Relaxed structures: Fd-3m YIr2(100) on P63/mmc AuSn(0001)

3 cells of YIr2(100) on 5 of AuSn(0001), with [001] along [1-100]; the film is strained by −0.1% and −3.9% in the plane and +2.5% along its normal. The learned potential PET-MAD placed the film on the substrate, for up to three pairs of terminations. DFT then relaxed up to 6 Å on each side of the interface, with the rest of the substrate held and the rest of the film rigid, and the same atoms of each slab alone.

The interface (25 Au, 42 Ir, 25 Sn and 21 Y atoms), relaxed in r2SCAN+rVV10:
113
Lattice="0 7.5072 0 -10.8357 -3.7536 0 0 0 40.32" pbc="T T F"
Sn -8.675 -2.502 7.135
Sn -6.508 1.251 7.135
Sn -2.174 1.251 7.135
Sn -4.341 5.005 7.135
Sn -0.007 5.005 7.135
Au -8.675 0 8.321
Au -4.34 0 8.321
Au -0.006 0 8.321
Au -6.508 3.754 8.321
Au -2.173 3.754 8.321
Sn -6.504 -1.251 9.769
Sn -8.671 2.502 9.769
Sn -4.337 2.502 9.769
Sn -0.003 2.502 9.769
Sn -2.17 6.256 9.769
Au -8.671 -0.001 11.198
Au -4.337 -0.001 11.198
Au -0.003 -0.001 11.198
Au -6.504 3.753 11.198
Au -2.17 3.753 11.198
Sn -8.669 -2.502 12.607
Sn -6.501 1.251 12.607
Sn -2.167 1.251 12.607
Sn -4.334 5.005 12.607
Sn 0 5.005 12.607
Au -8.669 0 14.004
Au -4.334 0 14.004
Au 0 0 14.004
Au -6.501 3.754 14.004
Au -2.167 3.754 14.004
Sn -8.683 2.489 15.173
Sn -10.794 -1.349 15.293
Sn -6.534 -1.246 15.261
Sn -4.354 2.495 15.274
Sn -2.111 6.309 15.3
Au -2.121 3.59 16.758
Au -4.143 -0.042 16.884
Au -7.228 4.363 17.079
Sn -8.916 -1.043 17.695
Sn -0.459 6.054 17.743
Au -8.517 1.732 17.765
Sn -5.795 2.101 17.841
Sn -4.378 4.822 17.913
Au -0.636 1.494 17.959
Au -5.555 -0.107 19.386
Sn -2.923 1.03 19.407
Au -9.101 4.076 19.387
Au -1.81 4.115 19.432
Au -6.369 4.837 20.027
Au -9.95 1.247 20.083
Ir -4.434 3.038 20.09
Ir -8.207 -0.71 20.222
Ir -1.018 6.966 20.204
Y -7.204 2.084 20.887
Y -0.051 2.167 20.979
Y -3.613 5.842 21.072
Ir -4.483 1.208 22.023
Ir -8.153 -2.538 22.084
Ir -6.349 -0.652 22.071
Ir -10.007 3.149 22.116
Ir -2.781 3.122 22.102
Ir -0.936 4.978 22.055
Y -9.051 0.304 22.993
Y -1.849 0.295 23.02
Y -5.473 4.007 23.005
Ir -9.932 -2.535 23.942
Ir -6.308 1.2 23.888
Ir -8.1 3.056 23.94
Ir -4.52 -0.72 23.959
Ir -0.855 3.092 23.951
Ir -2.704 4.944 23.955
Y -7.23 -1.614 24.919
Y -3.608 2.134 24.925
Y -10.819 2.155 24.924
Ir -9.928 -0.678 25.904
Ir -2.679 -0.701 25.888
Ir -8.087 1.165 25.869
Ir -0.885 1.189 25.881
Ir -6.297 3.05 25.886
Ir -4.514 4.942 25.869
Y -5.389 0.251 26.838
Y -9.001 4.004 26.838
Y -1.777 4.004 26.838
Ir -8.098 -0.687 27.8
Ir -9.904 1.189 27.801
Ir -2.68 1.189 27.801
Ir -4.487 3.066 27.8
Ir -6.292 4.943 27.801
Ir -0.875 6.82 27.8
Y -10.829 -1.644 28.762
Y -7.217 2.11 28.762
Y -3.605 5.863 28.762
Ir -6.282 -0.695 29.736
Ir -9.894 3.059 29.736
Ir -2.67 3.059 29.736
Ir -8.091 -2.534 29.771
Ir -4.48 1.219 29.771
Ir -0.868 4.973 29.771
Y -9.076 0.199 30.668
Y -1.852 0.199 30.668
Y -5.464 3.952 30.668
Ir -9.984 -2.602 31.594
Ir -4.496 -0.721 31.621
Ir -6.372 1.152 31.594
Ir -8.108 3.032 31.621
Ir -0.884 3.032 31.621
Ir -2.76 4.905 31.594
Y -7.312 -1.701 32.667
Y -3.7 2.053 32.667
Y -0.088 5.806 32.667
Ir -8.354 0.996 33.206
Ir -1.13 0.996 33.206
Ir -4.742 4.75 33.206

The strained slab of Fd-3m YIr2(100) alone (42 Ir and 21 Y atoms), relaxed in r2SCAN+rVV10:
63
Lattice="0 7.5072 0 -10.8357 -3.7536 0 0 0 25.92" pbc="T T F"
Ir -8.345 -0.492 6.621
Ir -4.734 3.261 6.621
Ir -1.121 7.015 6.621
Y -7.336 2.226 7.136
Y -0.112 2.226 7.136
Y -3.723 5.979 7.137
Ir -8.119 -2.519 8.201
Ir -6.377 -0.644 8.234
Ir -4.507 1.235 8.201
Ir -9.989 3.11 8.234
Ir -2.765 3.11 8.233
Ir -0.895 4.988 8.2
Y -9.094 0.322 9.121
Y -1.87 0.322 9.121
Y -5.482 4.075 9.121
Ir -9.934 -2.532 10.048
Ir -6.322 1.221 10.048
Ir -2.711 4.975 10.048
Ir -4.493 -0.691 10.053
Ir -8.105 3.063 10.053
Ir -0.881 3.063 10.053
Y -7.23 -1.586 11.037
Y -3.618 2.168 11.037
Y -0.006 5.922 11.037
Ir -9.921 -0.671 12.011
Ir -2.697 -0.671 12.011
Ir -8.113 1.201 12.005
Ir -0.889 1.201 12.005
Ir -6.309 3.082 12.011
Ir -4.501 4.954 12.005
Y -5.401 0.271 12.959
Y -9.013 4.024 12.959
Y -1.789 4.024 12.959
Ir -8.111 -0.667 13.922
Ir -9.916 1.209 13.923
Ir -2.692 1.209 13.923
Ir -4.499 3.086 13.922
Ir -6.304 4.963 13.923
Ir -0.887 6.84 13.922
Y -7.229 2.13 14.884
Y -0.005 2.13 14.884
Y -3.617 5.883 14.884
Ir -8.104 -2.514 15.893
Ir -6.294 -0.675 15.857
Ir -4.492 1.239 15.893
Ir -9.906 3.079 15.857
Ir -2.682 3.079 15.857
Ir -0.88 4.993 15.893
Y -9.088 0.219 16.79
Y -1.864 0.219 16.79
Y -5.476 3.972 16.79
Ir -9.996 -2.582 17.716
Ir -4.508 -0.701 17.743
Ir -6.384 1.172 17.716
Ir -8.12 3.052 17.743
Ir -0.896 3.052 17.743
Ir -2.772 4.926 17.716
Y -7.324 -1.681 18.789
Y -3.713 2.073 18.789
Y -0.101 5.826 18.789
Ir -8.366 1.016 19.327
Ir -1.142 1.016 19.327
Ir -4.754 4.77 19.327

The interface (25 Au, 42 Ir, 25 Sn and 21 Y atoms), relaxed in r2SCAN+rVV10:
113
Lattice="0 7.5072 0 -10.8357 -3.7536 0 0 0 40.32" pbc="T T F"
Sn -8.675 -2.502 7.186
Sn -6.508 1.251 7.186
Sn -2.174 1.251 7.186
Sn -4.341 5.005 7.186
Sn -0.007 5.005 7.186
Au -8.675 0 8.371
Au -4.34 0 8.371
Au -0.006 0 8.371
Au -6.508 3.754 8.371
Au -2.173 3.754 8.371
Sn -6.504 -1.251 9.82
Sn -8.671 2.502 9.82
Sn -4.337 2.502 9.82
Sn -0.003 2.502 9.82
Sn -2.17 6.256 9.82
Au -8.671 -0.001 11.249
Au -4.337 -0.001 11.249
Au -0.003 -0.001 11.249
Au -6.504 3.753 11.249
Au -2.17 3.753 11.249
Sn -8.669 -2.502 12.658
Sn -6.501 1.251 12.658
Sn -2.167 1.251 12.658
Sn -4.334 5.005 12.658
Sn 0 5.005 12.658
Au -8.669 0 14.054
Au -4.334 0 14.054
Au 0 0 14.054
Au -6.501 3.754 14.054
Au -2.167 3.754 14.054
Sn -10.826 -1.31 15.424
Sn -4.384 2.571 15.394
Sn -2.128 6.319 15.412
Sn -6.521 -1.317 15.46
Sn -8.649 2.434 15.458
Au -4.329 0.112 16.847
Au -1.933 3.898 16.823
Au -8.701 -0.207 16.886
Au -10.746 3.76 16.959
Au -6.82 3.786 17.084
Sn -4.43 5.036 17.732
Sn -2.193 1.426 17.928
Sn -6.531 1.221 18.02
Sn -10.601 1.423 18.381
Sn -8.863 -2.509 18.618
Au -4.505 2.845 19.549
Au -2.264 4.62 19.462
Au -8.605 0.155 19.796
Au -6.264 5.327 19.794
Au -1.192 -0.099 19.889
Y -4.168 -0.183 20.059
Y -0.311 2.585 20.748
Y -7.377 2.628 20.76
Ir -8.41 -2.146 21.549
Ir -6.621 -0.203 21.795
Ir -1.115 5.41 21.772
Ir -4.731 1.726 21.946
Ir -10.237 3.476 21.922
Ir -2.968 3.487 21.851
Y -5.508 4.652 22.651
Y -9.264 0.724 22.756
Y -2.078 0.676 22.816
Ir -10.091 -2.061 23.623
Ir -1.109 3.503 23.648
Ir -8.223 3.607 23.55
Ir -4.751 -0.242 23.652
Ir -6.573 1.659 23.692
Ir -2.846 5.437 23.693
Y -7.426 -1.146 24.629
Y -3.838 2.634 24.697
Y -0.172 6.378 24.68
Ir -10.13 -0.195 25.587
Ir -2.912 -0.194 25.6
Ir -8.328 1.712 25.61
Ir -1.088 1.677 25.58
Ir -6.539 3.577 25.586
Ir -4.7 5.427 25.597
Y -9.226 -3.002 26.55
Y -5.615 0.751 26.55
Y -2.003 4.505 26.55
Ir -6.518 -2.064 27.513
Ir -8.324 -0.187 27.512
Ir -1.1 -0.187 27.512
Ir -10.13 1.69 27.513
Ir -2.906 1.689 27.513
Ir -4.712 3.567 27.512
Y -3.806 -1.124 28.498
Y -7.418 2.63 28.498
Y -0.194 2.63 28.498
Ir -8.306 -2.039 29.463
Ir -6.524 -0.206 29.452
Ir -4.695 1.714 29.463
Ir -10.135 3.547 29.452
Ir -2.912 3.547 29.452
Ir -1.083 5.468 29.463
Y -9.22 0.754 30.464
Y -1.996 0.754 30.464
Y -5.608 4.508 30.464
Ir -10.117 -2.097 31.349
Ir -4.714 -0.16 31.341
Ir -6.505 1.657 31.349
Ir -8.326 3.594 31.341
Ir -1.102 3.594 31.341
Ir -2.893 5.41 31.349
Y -7.415 -1.121 32.553
Y -3.804 2.632 32.553
Y -0.192 6.386 32.553
Ir -10.101 -0.172 33.145
Ir -2.877 -0.172 33.145
Ir -6.489 3.582 33.145
Ir -8.343 1.675 33.162
Ir -1.119 1.675 33.162
Ir -4.731 5.429 33.162

The strained slab of Fd-3m YIr2(100) alone (42 Ir and 21 Y atoms), relaxed in r2SCAN+rVV10:
63
Lattice="0 7.5072 0 -10.8357 -3.7536 0 0 0 25.6" pbc="T T F"
Y -3.827 -1.128 6.674
Y -7.439 2.625 6.674
Y -0.215 2.625 6.674
Ir -8.247 -2.067 7.559
Ir -6.638 -0.185 7.56
Ir -4.635 1.687 7.559
Ir -10.25 3.568 7.56
Ir -3.026 3.568 7.56
Ir -1.024 5.441 7.559
Y -9.248 0.751 8.64
Y -2.024 0.751 8.64
Y -5.636 4.505 8.64
Ir -10.112 -2.04 9.413
Ir -4.77 -0.215 9.41
Ir -6.501 1.714 9.413
Ir -8.382 3.539 9.41
Ir -1.158 3.539 9.41
Ir -2.889 5.467 9.413
Y -7.442 -1.126 10.457
Y -3.83 2.628 10.457
Y -0.218 6.381 10.457
Ir -10.171 -0.177 11.371
Ir -2.948 -0.177 11.371
Ir -8.324 1.68 11.373
Ir -1.1 1.68 11.373
Ir -6.559 3.576 11.371
Ir -4.712 5.434 11.373
Y -9.247 -3.002 12.331
Y -5.635 0.751 12.331
Y -2.023 4.505 12.331
Ir -6.539 -2.064 13.294
Ir -8.345 -0.187 13.293
Ir -1.121 -0.187 13.293
Ir -10.151 1.689 13.294
Ir -2.927 1.69 13.294
Ir -4.733 3.567 13.293
Y -3.827 -1.124 14.279
Y -7.439 2.63 14.279
Y -0.215 2.629 14.279
Ir -8.327 -2.039 15.244
Ir -6.544 -0.207 15.233
Ir -4.715 1.714 15.244
Ir -10.156 3.547 15.233
Ir -2.932 3.547 15.233
Ir -1.103 5.468 15.244
Y -9.241 0.754 16.245
Y -2.017 0.754 16.245
Y -5.629 4.507 16.245
Ir -10.138 -2.097 17.13
Ir -4.735 -0.16 17.122
Ir -6.526 1.657 17.13
Ir -8.347 3.594 17.122
Ir -1.123 3.594 17.122
Ir -2.914 5.41 17.13
Y -7.436 -1.121 18.334
Y -3.824 2.632 18.334
Y -0.212 6.386 18.334
Ir -10.122 -0.172 18.926
Ir -2.898 -0.172 18.926
Ir -8.364 1.675 18.943
Ir -1.14 1.675 18.943
Ir -6.51 3.582 18.926
Ir -4.752 5.429 18.943

The interface (25 Au, 42 Ir, 25 Sn and 21 Y atoms), relaxed in r2SCAN+rVV10:
113
Lattice="0 7.5072 0 -10.8357 -3.7536 0 0 0 40.32" pbc="T T F"
Sn -8.675 -2.502 7.055
Sn -6.508 1.251 7.055
Sn -2.174 1.251 7.055
Sn -4.341 5.005 7.055
Sn -0.007 5.005 7.055
Au -8.675 0 8.24
Au -4.34 0 8.24
Au -0.006 0 8.24
Au -6.508 3.754 8.24
Au -2.173 3.754 8.24
Sn -6.504 -1.251 9.688
Sn -8.671 2.502 9.688
Sn -4.337 2.502 9.688
Sn -0.003 2.502 9.688
Sn -2.17 6.256 9.688
Au -8.671 -0.001 11.118
Au -4.337 -0.001 11.118
Au -0.003 -0.001 11.118
Au -6.504 3.753 11.118
Au -2.17 3.753 11.118
Sn -8.669 -2.502 12.527
Sn -6.501 1.251 12.527
Sn -2.167 1.251 12.527
Sn -4.334 5.005 12.527
Sn 0 5.005 12.527
Au -8.669 0 13.923
Au -4.334 0 13.923
Au 0 0 13.923
Au -6.501 3.754 13.923
Au -2.167 3.754 13.923
Sn -8.708 2.482 15.211
Sn -0.121 2.404 15.294
Sn -2.098 6.156 15.347
Sn -6.447 -1.155 15.418
Sn -4.306 2.506 15.386
Au -9.01 0.115 16.619
Au -6.597 3.751 16.573
Au -3.958 0.151 16.869
Au -10.823 3.596 16.855
Au -2.097 3.515 16.986
Sn -8.721 -2.385 17.738
Sn -1.725 1.218 18.505
Sn -3.104 5.574 18.511
Sn -9.882 1.622 18.709
Au -5.836 5.294 18.699
Sn -6.229 2.373 18.78
Au -7.583 -0.097 18.996
Au -4.739 0.415 19.625
Au -1.267 4.517 20.131
Au -8.768 -2.773 20.341
Ir -2.307 -0.178 20.829
Ir -8.03 2.024 20.777
Ir -0.694 1.841 20.946
Ir -6.036 3.756 21.042
Ir -4.278 5.527 20.967
Ir -9.576 -0.087 21.053
Y -3.417 2.637 21.504
Y -6.846 -0.886 21.729
Y -10.579 2.761 21.794
Ir -4.211 -0.007 22.73
Ir -6.087 1.812 22.793
Ir -7.888 3.7 22.848
Ir -0.672 3.699 22.799
Ir -2.462 5.506 22.787
Ir -9.691 -1.961 22.85
Y -8.767 0.863 23.713
Y -1.576 0.883 23.679
Y -5.13 4.593 23.741
Ir -7.87 -1.931 24.719
Ir -6.035 -0.12 24.689
Ir -4.255 1.814 24.672
Ir -2.453 3.647 24.713
Ir -9.686 3.664 24.744
Ir -0.652 5.564 24.72
Y -3.349 -1.013 25.627
Y -6.961 2.719 25.641
Y -10.59 -1.022 25.657
Ir -6.068 -1.963 26.631
Ir -7.873 -0.087 26.633
Ir -0.65 -0.087 26.633
Ir -9.68 1.79 26.631
Ir -2.456 1.79 26.631
Ir -4.262 3.667 26.633
Y -8.776 -2.902 27.596
Y -5.164 0.852 27.596
Y -1.552 4.605 27.596
Ir -9.694 -0.08 28.57
Ir -2.47 -0.08 28.57
Ir -7.854 1.785 28.566
Ir -0.63 1.785 28.566
Ir -6.082 3.673 28.57
Ir -4.242 5.538 28.566
Y -6.968 -1.027 29.465
Y -10.58 2.726 29.465
Y -3.357 2.726 29.465
Ir -9.641 -1.94 30.517
Ir -4.293 -0.112 30.522
Ir -6.029 1.814 30.517
Ir -7.905 3.642 30.522
Ir -0.682 3.642 30.522
Ir -2.417 5.567 30.517
Y -8.771 0.851 31.3
Y -1.548 0.851 31.3
Y -5.159 4.605 31.3
Ir -7.778 -1.956 32.403
Ir -6.158 -0.096 32.407
Ir -4.166 1.797 32.403
Ir -9.77 3.658 32.407
Ir -2.546 3.657 32.407
Ir -0.554 5.551 32.403
Y -10.577 -1.028 33.273
Y -3.353 -1.028 33.273
Y -6.965 2.726 33.273

The strained slab of Fd-3m YIr2(100) alone (42 Ir and 21 Y atoms), relaxed in r2SCAN+rVV10:
63
Lattice="0 7.5072 0 -10.8357 -3.7536 0 0 0 25.6" pbc="T T F"
Ir -9.618 -0.113 6.677
Ir -2.394 -0.113 6.676
Ir -7.876 1.764 6.68
Ir -0.652 1.764 6.68
Ir -6.006 3.641 6.677
Ir -4.263 5.518 6.68
Y -6.94 -1.05 7.281
Y -10.553 2.702 7.283
Y -3.331 2.7 7.281
Ir -9.646 -2.016 8.495
Ir -4.235 -0.093 8.5
Ir -6.036 1.736 8.495
Ir -7.848 3.661 8.499
Ir -0.625 3.66 8.5
Ir -2.423 5.49 8.495
Y -8.749 0.823 9.348
Y -1.524 0.824 9.348
Y -5.136 4.577 9.348
Ir -7.822 -1.958 10.344
Ir -6.063 -0.146 10.346
Ir -4.21 1.797 10.343
Ir -9.674 3.608 10.346
Ir -2.45 3.608 10.346
Ir -0.599 5.55 10.344
Y -10.554 -1.053 11.305
Y -3.331 -1.053 11.304
Y -6.942 2.7 11.304
Ir -6.041 -1.992 12.303
Ir -7.847 -0.115 12.304
Ir -0.623 -0.115 12.304
Ir -9.653 1.762 12.303
Ir -2.429 1.762 12.303
Ir -4.235 3.638 12.304
Y -8.749 -2.93 13.267
Y -5.138 0.823 13.267
Y -1.526 4.577 13.267
Ir -9.667 -0.108 14.241
Ir -2.443 -0.108 14.241
Ir -7.828 1.757 14.237
Ir -0.604 1.757 14.237
Ir -6.055 3.645 14.241
Ir -4.216 5.51 14.237
Y -6.942 -1.055 15.136
Y -10.554 2.698 15.136
Y -3.33 2.698 15.136
Ir -9.615 -1.968 16.189
Ir -4.267 -0.14 16.193
Ir -6.003 1.785 16.189
Ir -7.879 3.614 16.193
Ir -0.655 3.614 16.193
Ir -2.391 5.539 16.189
Y -8.745 0.823 16.972
Y -1.521 0.823 16.972
Y -5.133 4.577 16.972
Ir -7.751 -1.985 18.075
Ir -6.132 -0.124 18.079
Ir -4.139 1.769 18.075
Ir -9.744 3.629 18.079
Ir -2.52 3.629 18.079
Ir -0.527 5.523 18.075
Y -10.55 -1.056 18.944
Y -3.326 -1.056 18.944
Y -6.938 2.698 18.944
